Relaxed point defects in Sc2Zr3Pt3 (P63/mcm)

Each is one defect in a periodic cell, named by the atoms that it adds and removes. Nearby atoms may have rearranged, and its site needn't be the most stable one. Unless it was free, the lattice is the bulk crystal's, which may come from another functional.

One interstitial H atom (HPt6Sc4Zr6), relaxed in r2SCAN with the lattice free:
17
Lattice="0 0 -5.4394 -4.0785 -7.0641 0 -4.0785 7.0641 0" pbc="T T T"
Zr -5.116 -5.265 -4.135
Pt -6.533 -2.81 -4.124
Zr -6.077 -0.001 -4.135
Pt -3.243 -0.001 -4.124
Pt -6.533 2.809 -4.124
Zr -5.116 5.264 -4.135
Sc -4.077 -2.355 -2.759
H -8.155 -0.001 -2.759
Sc -4.077 2.354 -2.759
Pt -5.699 -4.255 -1.394
Zr -7.116 -1.8 -1.384
Pt -4.911 -0.001 -1.394
Zr -2.076 -0.001 -1.384
Zr -7.116 1.799 -1.384
Pt -5.699 4.254 -1.394
Sc -4.077 -2.355 -0.039
Sc -4.077 2.354 -0.039
